Relaxed structures from a DFT study of atomic P adsorbed on Co/Si-terminated CoSi2(110)

They can include metastable forms and reference structures, such as a clean host or a free molecule. Learned potentials proposed many of the starting structures, and made any amorphous part.

A slab (Co30PSi60), relaxed in rev-vdW-DF2 with the first 54 atoms held:
91
Lattice="11.3475 0 0 -3.7825 10.6985 0 0 0 22.5" pbc="T T F"
Co 0 0 6
Si 6.935 0.446 6
Si 9.456 1.337 6
Co 5.043 1.783 6
Si 0.63 2.229 6
Si 3.152 3.12 6
Co -1.261 3.566 6
Si 5.674 4.012 6
Si 8.195 4.904 6
Co 3.783 5.349 6
Si -0.63 5.795 6
Si 1.891 6.687 6
Co -2.522 7.132 6
Si 4.413 7.578 6
Si 6.935 8.47 6
Co 2.522 8.915 6
Si -1.891 9.361 6
Si 0.63 10.253 6
Si 1.261 0.446 7.891
Co 8.195 0.892 7.891
Si 3.783 1.337 7.891
Si 6.304 2.229 7.891
Co 1.891 2.675 7.891
Si 8.826 3.12 7.891
Si 0 4.012 7.891
Co 6.935 4.458 7.891
Si 2.522 4.904 7.891
Si 5.043 5.795 7.891
Co 0.63 6.241 7.891
Si 7.565 6.687 7.891
Si -1.261 7.578 7.891
Co 5.674 8.024 7.891
Si 1.261 8.47 7.891
Si 3.782 9.361 7.891
Co -0.63 9.807 7.891
Si 6.304 10.253 7.891
Co 0 0 9.783
Si 6.935 0.446 9.783
Si 9.456 1.337 9.783
Co 5.043 1.783 9.783
Si 0.63 2.229 9.783
Si 3.152 3.12 9.783
Co -1.261 3.566 9.783
Si 5.674 4.012 9.783
Si 8.195 4.904 9.783
Co 3.783 5.349 9.783
Si -0.63 5.795 9.783
Si 1.891 6.687 9.783
Co -2.522 7.132 9.783
Si 4.413 7.578 9.783
Si 6.935 8.47 9.783
Co 2.522 8.915 9.783
Si -1.891 9.361 9.783
Si 0.63 10.253 9.783
Co 8.198 0.881 11.647
Co 1.889 2.685 11.647
Co 6.933 4.462 11.647
Co 0.636 6.238 11.622
Co 5.668 8.026 11.622
Co -0.629 9.802 11.647
Si 1.258 0.449 11.694
Si 3.785 1.341 11.686
Si 6.302 2.225 11.686
Si 8.828 3.117 11.694
Si -0.028 4.016 11.706
Si 2.539 4.917 11.705
Si 5.024 5.799 11.703
Si 7.574 6.704 11.697
Si -1.27 7.561 11.697
Si 1.28 8.466 11.703
Si 3.765 9.348 11.706
Si 6.332 10.249 11.706
Si 6.913 0.407 13.517
Si 9.455 1.325 13.523
Co 5.043 1.783 13.548
Si 0.631 2.241 13.523
Si 3.173 3.159 13.517
Si 5.63 4.031 13.515
Si 8.181 4.901 13.522
Si -1.878 9.363 13.522
Si 0.675 10.234 13.515
Co 0.024 0.013 13.578
Co 10.062 3.553 13.577
Co 3.764 5.412 13.616
Si -0.637 5.789 13.601
Si 1.652 6.599 13.584
Co -2.522 7.132 13.561
Si 4.653 7.666 13.584
Si 6.941 8.476 13.601
Co 2.541 8.852 13.617
P 3.152 7.132 15.162

A slab (Co30PSi60), relaxed in rev-vdW-DF2 with the first 54 atoms held:
91
Lattice="11.3475 0 0 -3.7825 10.6985 0 0 0 22.5" pbc="T T F"
Co 0 0 6
Si 6.935 0.446 6
Si 9.456 1.337 6
Co 5.043 1.783 6
Si 0.63 2.229 6
Si 3.152 3.12 6
Co -1.261 3.566 6
Si 5.674 4.012 6
Si 8.195 4.904 6
Co 3.783 5.349 6
Si -0.63 5.795 6
Si 1.891 6.687 6
Co -2.522 7.132 6
Si 4.413 7.578 6
Si 6.935 8.47 6
Co 2.522 8.915 6
Si -1.891 9.361 6
Si 0.63 10.253 6
Si 1.261 0.446 7.891
Co 8.195 0.892 7.891
Si 3.783 1.337 7.891
Si 6.304 2.229 7.891
Co 1.891 2.675 7.891
Si 8.826 3.12 7.891
Si 0 4.012 7.891
Co 6.935 4.458 7.891
Si 2.522 4.904 7.891
Si 5.043 5.795 7.891
Co 0.63 6.241 7.891
Si 7.565 6.687 7.891
Si -1.261 7.578 7.891
Co 5.674 8.024 7.891
Si 1.261 8.47 7.891
Si 3.782 9.361 7.891
Co -0.63 9.807 7.891
Si 6.304 10.253 7.891
Co 0 0 9.783
Si 6.935 0.446 9.783
Si 9.456 1.337 9.783
Co 5.043 1.783 9.783
Si 0.63 2.229 9.783
Si 3.152 3.12 9.783
Co -1.261 3.566 9.783
Si 5.674 4.012 9.783
Si 8.195 4.904 9.783
Co 3.783 5.349 9.783
Si -0.63 5.795 9.783
Si 1.891 6.687 9.783
Co -2.522 7.132 9.783
Si 4.413 7.578 9.783
Si 6.935 8.47 9.783
Co 2.522 8.915 9.783
Si -1.891 9.361 9.783
Si 0.63 10.253 9.783
Co 1.895 2.675 11.636
Si 1.241 0.443 11.689
Co 8.194 0.907 11.664
Si 3.78 1.332 11.69
Si 6.28 2.222 11.714
Si 8.855 3.127 11.686
Si 0.007 4.015 11.669
Co 6.947 4.444 11.661
Si 2.539 4.901 11.701
Si 5.041 5.781 11.692
Co 0.642 6.249 11.66
Si 7.557 6.685 11.664
Si -1.277 7.567 11.685
Co 5.658 8.02 11.651
Si 1.269 8.479 11.695
Si 3.766 9.369 11.693
Co -0.638 9.799 11.653
Si 6.298 10.247 11.664
Co 11.297 0.01 13.542
Si 6.92 0.474 13.527
Si 0.613 2.229 13.522
Si 3.108 3.103 13.546
Si 5.683 3.986 13.528
Si -0.668 5.771 13.498
Si 1.919 6.694 13.514
Co 8.794 7.088 13.542
Si 4.408 7.577 13.529
Si 6.931 8.465 13.542
Si -1.968 9.331 13.493
Si 0.609 10.242 13.532
Si 9.372 1.304 13.645
Co 4.991 1.767 13.578
Co -1.231 3.57 13.585
Si 8.108 4.866 13.65
Co 3.798 5.332 13.577
Co 2.516 8.933 13.58
P 8.633 3.046 15.114
